Relaxed crystal structures

Cs2TiF6 (Fm-3m), relaxed in r2SCAN:
{"group": "Fm-3m", "cell": {"a": 9.035}, "sites": [["Cs", "8c", 0.25, 0.25, 0.25], ["Ti", "4a", 0, 0, 0], ["F", "24e", 0.2074, 0, 0]]}

Cs2ZrF6 (Fm-3m), relaxed in r2SCAN:
{"group": "Fm-3m", "cell": {"a": 9.238}, "sites": [["Cs", "8c", 0.25, 0.25, 0.25], ["Zr", "4a", 0, 0, 0], ["F", "24e", 0.2178, 0, 0]]}

Cs2SnF6 (Fm-3m), relaxed in r2SCAN:
{"group": "Fm-3m", "cell": {"a": 9.169}, "sites": [["Cs", "8c", 0.25, 0.25, 0.25], ["Sn", "4a", 0, 0, 0], ["F", "24e", 0.2153, 0, 0]]}
